Relaxed structures from a DFT study of HexSH adsorbed on α-cristobalite SiO2(101) with 4.9 single silanols per nm²

They can include metastable forms and reference structures, such as a clean host or a free molecule. Learned potentials proposed many of the starting structures, and made any amorphous part.

A slab (C6H30O64SSi32), relaxed in r2SCAN+rVV10 with the first 40 atoms held:
133
Lattice="12.8567 0 0 -2.0524 12.6918 0 0 0 32" pbc="T T F"
H 7.08 2.814 5
H 3.353 5.987 5
H -0.375 9.16 5
H 8.755 12.333 5
H 1.73 0.184 5.474
H 10.859 3.357 5.474
H 7.132 6.53 5.474
H 3.405 9.703 5.474
O 5.86 1.102 6.332
O 2.133 4.275 6.332
O 11.262 7.448 6.332
O 7.535 10.621 6.332
Si 6.589 2.542 6.355
Si 2.862 5.715 6.355
Si -0.866 8.888 6.355
Si 8.264 12.061 6.355
Si 2.254 0.294 6.843
O 9.267 0.518 6.773
Si 11.383 3.467 6.843
O 5.539 3.691 6.773
Si 7.656 6.64 6.843
O 1.812 6.864 6.773
Si 3.929 9.813 6.843
O 10.941 10.037 6.773
O 0 2.816 6.898
O 9.129 5.989 6.898
O 5.402 9.162 6.898
O 1.675 12.335 6.898
Si 5.232 0.017 7.345
O 2.383 1.84 7.29
Si 1.505 3.19 7.345
O 11.512 5.013 7.29
Si 10.634 6.363 7.345
O 7.785 8.186 7.29
Si 6.907 9.536 7.345
O 4.058 11.358 7.29
O 7.806 2.577 7.414
O 4.078 5.75 7.414
O 0.351 8.923 7.414
O 9.48 12.096 7.414
Si 9.106 1.72 7.853
O 10.408 2.675 7.863
Si 5.378 4.891 7.852
O 6.679 5.848 7.863
Si 1.649 8.064 7.853
O 2.953 9.018 7.864
Si 10.782 11.239 7.851
O -0.775 12.196 7.863
O 5.247 0.662 8.82
O 1.524 3.835 8.822
O 10.659 7.011 8.82
O 6.901 10.163 8.835
O 5.192 4.302 9.345
O 1.44 7.486 9.346
O 8.93 1.154 9.357
O 10.605 10.665 9.351
O 0.062 2.18 10.24
O 9.173 5.359 10.217
O 1.741 11.693 10.245
Si 4.572 0.422 10.26
Si 0.847 3.598 10.261
Si 9.971 6.768 10.252
O 5.437 8.551 10.307
Si 6.237 9.958 10.293
O 3.549 1.631 10.585
O -0.175 4.804 10.589
O 8.956 7.979 10.579
O 5.258 11.195 10.632
Si 9.394 1.387 10.891
Si 5.655 4.531 10.882
Si 1.917 7.69 10.881
Si 11.072 10.883 10.886
O 7.128 3.928 11.149
O 3.38 7.056 11.108
O 10.86 0.771 11.169
O 5.769 6.101 11.228
O -0.317 10.281 11.16
O 9.519 2.956 11.252
O 2.047 9.256 11.25
O -1.679 12.449 11.262
O 5.729 0.459 11.385
Si 12.412 1.141 11.382
O 2.003 3.618 11.393
Si 8.672 4.325 11.368
O 11.121 6.78 11.389
Si 4.913 7.462 11.396
O 7.415 9.959 11.407
Si 1.238 10.644 11.384
Si 3.327 2.752 11.736
Si -0.41 5.92 11.742
Si 8.74 9.094 11.732
O 8.336 0.63 11.849
O 4.599 3.745 11.827
O 0.859 6.915 11.831
O 10.002 10.102 11.816
Si 5.01 12.321 11.78
O -0.196 1.818 12.847
O 8.91 5.028 12.822
O 1.491 11.319 12.846
O 5.051 8.054 12.897
H 0.723 1.8 13.153
O 2.968 2.027 13.151
H 9.819 4.988 13.154
O -0.768 5.185 13.152
H 5.937 8.246 13.222
O 8.461 8.367 13.165
H 2.393 11.252 13.192
O 4.658 11.672 13.215
H 3.396 1.185 13.343
H -0.38 4.318 13.313
H 8.733 7.446 13.257
H -1.215 8.281 13.712
H 8.73 11.804 13.687
H 5.382 11.319 13.776
H 0.259 9.209 13.969
H 9.783 0.391 14.348
H 10.199 10.22 14.313
C -0.489 8.59 14.469
H -1.259 11.247 14.534
C 8.302 12.192 14.612
H 0.011 7.694 14.84
H 7.695 9.866 14.843
C 10.911 10.573 15.064
H 12.088 0.568 15.191
S 7.049 10.99 15.2
C -1.175 9.366 15.585
C 9.366 12.525 15.652
H 10.988 8.709 16.121
C 10.174 11.334 16.157
H -0.433 9.693 16.323
H 10.937 0.33 16.499
H 9.505 10.646 16.686
H 10.892 11.691 16.903

A slab (C6H30O64SSi32), relaxed in r2SCAN+rVV10 with the first 40 atoms held:
133
Lattice="12.8567 0 0 -2.0524 12.6918 0 0 0 32" pbc="T T F"
H 7.08 2.814 5
H 3.353 5.987 5
H -0.375 9.16 5
H 8.755 12.333 5
H 1.73 0.184 5.474
H 10.859 3.357 5.474
H 7.132 6.53 5.474
H 3.405 9.703 5.474
O 5.86 1.102 6.332
O 2.133 4.275 6.332
O 11.262 7.448 6.332
O 7.535 10.621 6.332
Si 6.589 2.542 6.355
Si 2.862 5.715 6.355
Si -0.866 8.888 6.355
Si 8.264 12.061 6.355
Si 2.254 0.294 6.843
O 9.267 0.518 6.773
Si 11.383 3.467 6.843
O 5.539 3.691 6.773
Si 7.656 6.64 6.843
O 1.812 6.864 6.773
Si 3.929 9.813 6.843
O 10.941 10.037 6.773
O 0 2.816 6.898
O 9.129 5.989 6.898
O 5.402 9.162 6.898
O 1.675 12.335 6.898
Si 5.232 0.017 7.345
O 2.383 1.84 7.29
Si 1.505 3.19 7.345
O 11.512 5.013 7.29
Si 10.634 6.363 7.345
O 7.785 8.186 7.29
Si 6.907 9.536 7.345
O 4.058 11.358 7.29
O 7.806 2.577 7.414
O 4.078 5.75 7.414
O 0.351 8.923 7.414
O 9.48 12.096 7.414
Si 10.783 11.239 7.848
Si 9.107 1.72 7.853
O 10.408 2.676 7.863
Si 5.378 4.891 7.852
O 6.679 5.848 7.863
Si 1.649 8.064 7.853
O 2.952 9.019 7.864
O -0.775 12.197 7.863
O 5.249 0.657 8.824
O 1.516 3.834 8.825
O 10.665 7.012 8.819
O 6.894 10.167 8.834
O 5.194 4.299 9.344
O 1.443 7.487 9.347
O 10.607 10.658 9.344
O 8.931 1.152 9.355
O 9.182 5.355 10.213
Si 9.971 6.768 10.247
Si 4.575 0.421 10.266
O 0.069 2.181 10.259
Si 0.85 3.601 10.27
O 5.432 8.553 10.307
Si 6.23 9.962 10.292
O 1.731 11.698 10.25
O 3.559 1.636 10.589
O -0.168 4.809 10.608
O 8.946 7.974 10.561
O 5.252 11.195 10.64
Si 9.399 1.385 10.889
Si 5.662 4.531 10.878
Si 1.923 7.696 10.882
Si 11.073 10.871 10.879
O 7.135 3.927 11.142
O 3.381 7.057 11.115
O 10.864 0.764 11.164
O 9.528 2.954 11.247
O 5.775 6.102 11.217
O 2.058 9.263 11.245
O -0.317 10.268 11.16
O -1.68 12.437 11.259
O 5.727 0.449 11.397
Si 12.415 1.131 11.39
O 2.013 3.624 11.395
Si 8.68 4.321 11.364
O 11.118 6.79 11.389
Si 4.917 7.46 11.396
O 7.415 9.966 11.399
Si 1.236 10.643 11.385
Si 3.336 2.757 11.739
Si -0.411 5.938 11.748
Si 8.73 9.085 11.716
O 8.341 0.632 11.848
O 4.61 3.749 11.829
O 0.856 6.936 11.837
O 10.003 10.08 11.8
Si 5.016 12.321 11.791
O 8.917 5.022 12.819
O -0.199 1.787 12.863
O 5.067 8.044 12.898
O 1.478 11.309 12.852
O 8.42 8.35 13.139
H 0.72 1.779 13.169
O 2.975 2.037 13.156
H 9.823 4.979 13.154
O -0.771 5.229 13.171
H 5.961 8.198 13.223
H 2.375 11.237 13.207
O 4.691 11.678 13.235
H 8.749 7.452 13.261
H 3.422 1.21 13.365
H -0.334 4.399 13.385
H 8.62 11.907 13.579
H 5.429 11.396 13.817
H -0.519 8.904 13.892
H 10.306 10.182 14.07
C 8.518 12.048 14.657
H 10.212 0.374 14.818
H 7.604 9.829 14.751
H 1.425 7.765 14.935
C -0.408 8.932 14.984
H 1.68 9.509 14.973
H -0.388 11.076 15.048
H 10.542 12.561 14.977
C 10.417 10.42 15.13
S 7.141 10.992 15.243
H -1.021 8.108 15.37
C 1.049 8.701 15.353
C 9.844 11.811 15.369
C -0.968 10.258 15.493
H 9.826 9.675 15.673
H 1.18 8.664 16.437
H 9.732 12.009 16.439
H -0.829 10.331 16.578

A slab (C6H30O64SSi32), relaxed in r2SCAN+rVV10 with the first 40 atoms held:
133
Lattice="12.8567 0 0 -2.0524 12.6918 0 0 0 32" pbc="T T F"
H 7.08 2.814 5
H 3.353 5.987 5
H -0.375 9.16 5
H 8.755 12.333 5
H 1.73 0.184 5.474
H 10.859 3.357 5.474
H 7.132 6.53 5.474
H 3.405 9.703 5.474
O 5.86 1.102 6.332
O 2.133 4.275 6.332
O 11.262 7.448 6.332
O 7.535 10.621 6.332
Si 6.589 2.542 6.355
Si 2.862 5.715 6.355
Si -0.866 8.888 6.355
Si 8.264 12.061 6.355
Si 2.254 0.294 6.843
O 9.267 0.518 6.773
Si 11.383 3.467 6.843
O 5.539 3.691 6.773
Si 7.656 6.64 6.843
O 1.812 6.864 6.773
Si 3.929 9.813 6.843
O 10.941 10.037 6.773
O 0 2.816 6.898
O 9.129 5.989 6.898
O 5.402 9.162 6.898
O 1.675 12.335 6.898
Si 5.232 0.017 7.345
O 2.383 1.84 7.29
Si 1.505 3.19 7.345
O 11.512 5.013 7.29
Si 10.634 6.363 7.345
O 7.785 8.186 7.29
Si 6.907 9.536 7.345
O 4.058 11.358 7.29
O 7.806 2.577 7.414
O 4.078 5.75 7.414
O 0.351 8.923 7.414
O 9.48 12.096 7.414
Si 9.107 1.72 7.852
O 10.407 2.676 7.863
Si 5.378 4.891 7.853
O 6.679 5.848 7.863
Si 1.65 8.064 7.853
O 2.952 9.02 7.864
Si 10.782 11.239 7.85
O -0.776 12.197 7.863
O 5.248 0.672 8.815
O 1.518 3.835 8.823
O 10.658 7.01 8.82
O 6.895 10.169 8.833
O 5.195 4.306 9.348
O 1.448 7.489 9.348
O 10.608 10.661 9.348
O 8.935 1.147 9.354
O 9.154 5.387 10.234
O 1.723 11.717 10.232
Si 4.561 0.443 10.25
O 0.03 2.212 10.254
Si 0.834 3.62 10.262
Si 9.962 6.79 10.252
O 5.434 8.568 10.319
Si 6.232 9.976 10.292
O 3.541 1.657 10.566
O -0.17 4.842 10.585
O 8.958 8.015 10.561
O 5.25 11.212 10.627
Si 9.387 1.396 10.89
Si 5.649 4.543 10.886
Si 1.919 7.713 10.883
Si 11.069 10.897 10.884
O 3.378 7.081 11.132
O 10.847 0.78 11.195
O 9.513 2.97 11.227
O 7.12 3.939 11.165
O 5.762 6.114 11.226
O 2.049 9.284 11.233
O -0.32 10.3 11.171
O -1.684 12.469 11.233
O 5.713 0.478 11.38
Si 12.402 1.155 11.388
O 1.989 3.631 11.396
Si 8.666 4.336 11.374
O 11.11 6.805 11.394
Si 4.916 7.479 11.411
O 7.415 9.993 11.401
Si 1.236 10.668 11.376
Si 3.317 2.766 11.728
Si -0.414 5.954 11.74
Si 8.735 9.119 11.725
O 8.316 0.652 11.845
O 4.587 3.761 11.828
O 0.85 6.955 11.836
O 9.999 10.125 11.82
Si 4.993 12.339 11.771
O 8.916 5.01 12.838
O 1.502 11.347 12.834
O -0.188 1.807 12.86
O 5.068 8.066 12.911
H 0.737 1.799 13.148
O 2.962 2.023 13.136
O 8.428 8.393 13.147
H 9.83 4.983 13.155
O -0.772 5.219 13.151
H 5.954 8.241 13.247
H 2.41 11.286 13.167
O 4.63 11.693 13.207
H 3.378 1.17 13.307
H -0.341 4.38 13.342
H 8.763 7.501 13.292
H 5.328 11.263 13.748
H 8.603 11.586 13.661
H -1.218 8.253 13.927
H 0.159 9.351 13.936
H 9.567 0.175 14.161
H 10.069 10.113 14.42
H -1.498 11.3 14.431
C 8.115 12.035 14.529
C -0.47 8.726 14.571
H 0.156 7.936 14.99
H 11.799 0.571 15.061
C 10.785 10.618 15.074
S 6.979 10.728 15.125
C 9.133 12.504 15.559
C -1.141 9.561 15.654
C 10.033 11.412 16.133
H 6.372 11.472 16.068
H 11.139 8.91 16.321
H -0.38 10.041 16.279
H 10.659 0.321 16.373
H 9.43 10.721 16.732
H 10.745 11.877 16.822

A slab (C6H30O64SSi32), relaxed in r2SCAN+rVV10 with the first 40 atoms held:
133
Lattice="12.8567 0 0 -2.0524 12.6918 0 0 0 32" pbc="T T F"
H 7.08 2.814 5
H 3.353 5.987 5
H -0.375 9.16 5
H 8.755 12.333 5
H 1.73 0.184 5.474
H 10.859 3.357 5.474
H 7.132 6.53 5.474
H 3.405 9.703 5.474
O 5.86 1.102 6.332
O 2.133 4.275 6.332
O 11.262 7.448 6.332
O 7.535 10.621 6.332
Si 6.589 2.542 6.355
Si 2.862 5.715 6.355
Si -0.866 8.888 6.355
Si 8.264 12.061 6.355
Si 2.254 0.294 6.843
O 9.267 0.518 6.773
Si 11.383 3.467 6.843
O 5.539 3.691 6.773
Si 7.656 6.64 6.843
O 1.812 6.864 6.773
Si 3.929 9.813 6.843
O 10.941 10.037 6.773
O 0 2.816 6.898
O 9.129 5.989 6.898
O 5.402 9.162 6.898
O 1.675 12.335 6.898
Si 5.232 0.017 7.345
O 2.383 1.84 7.29
Si 1.505 3.19 7.345
O 11.512 5.013 7.29
Si 10.634 6.363 7.345
O 7.785 8.186 7.29
Si 6.907 9.536 7.345
O 4.058 11.358 7.29
O 7.806 2.577 7.414
O 4.078 5.75 7.414
O 0.351 8.923 7.414
O 9.48 12.096 7.414
Si 10.774 11.237 7.849
Si 9.108 1.72 7.853
O 10.408 2.677 7.863
Si 5.379 4.894 7.853
O 6.681 5.849 7.863
Si 1.649 8.064 7.853
O 2.952 9.02 7.865
O -0.774 12.186 7.866
O 5.222 0.619 8.85
O 1.528 3.837 8.818
O 10.669 7.012 8.819
O 6.946 10.178 8.82
O 10.525 10.656 9.334
O 8.939 1.154 9.358
O 5.206 4.33 9.357
O 1.453 7.49 9.352
O 0.136 2.117 10.231
O 9.22 5.324 10.206
O 5.46 8.521 10.21
Si 4.604 0.403 10.329
Si 0.873 3.56 10.26
Si 9.996 6.746 10.252
Si 6.267 9.926 10.254
O 1.742 11.689 10.349
O -0.183 4.738 10.599
O 8.963 7.937 10.592
O 5.262 11.143 10.583
O 3.612 1.623 10.695
Si 9.427 1.365 10.89
Si 5.682 4.553 10.89
Si 1.923 7.672 10.89
Si 11.038 10.822 10.858
O -0.355 10.159 10.999
O 10.901 0.76 11.138
O 7.153 3.943 11.148
O 3.407 7.083 11.117
O 9.531 2.929 11.276
O 5.801 6.123 11.262
O 2.014 9.228 11.315
O -1.662 12.377 11.265
O 5.795 0.403 11.425
Si 12.459 1.091 11.377
O 2.035 3.619 11.374
Si 8.704 4.309 11.366
O 11.153 6.756 11.383
Si 4.946 7.488 11.355
O 7.418 9.92 11.389
Si 1.153 10.595 11.382
Si -0.396 5.871 11.737
Si 8.732 9.05 11.748
O 8.378 0.583 11.836
Si 3.356 2.785 11.802
O 4.629 3.785 11.84
O 0.888 6.851 11.827
O 10.007 10.043 11.835
Si 5.081 12.247 11.757
O -0.148 1.775 12.835
O 8.95 5.027 12.815
O 5.142 8.209 12.808
O 1.264 11.282 12.848
H 9.862 4.987 13.139
H 0.765 1.758 13.16
O -0.762 5.162 13.159
H 6.037 8.171 13.174
O 8.388 8.31 13.157
H 4.873 10.537 13.181
O 4.935 11.5 13.193
O 2.967 2.199 13.255
H -0.372 4.299 13.336
H 8.701 7.403 13.264
H 1.03 10.775 13.628
H 3.587 1.668 13.801
H 5.854 2.628 13.899
H 4.877 5.059 14.075
H 7.42 3.354 14.171
H 3.282 12.322 14.285
H 6.503 5.64 14.378
H 7.513 0.973 14.719
C 6.562 2.909 14.685
C 5.598 5.263 14.873
S 4.583 0.277 15.195
H 4.776 7.235 15.281
C 7.039 1.663 15.422
C 5.932 3.96 15.591
C 5.037 6.32 15.814
H 5.011 3.568 16.041
H 7.815 1.949 16.143
C 5.97 0.908 16.202
H 4.133 5.957 16.31
H 6.614 4.172 16.425
H 5.759 6.576 16.594
H 6.408 0.055 16.721
H 5.499 1.54 16.956
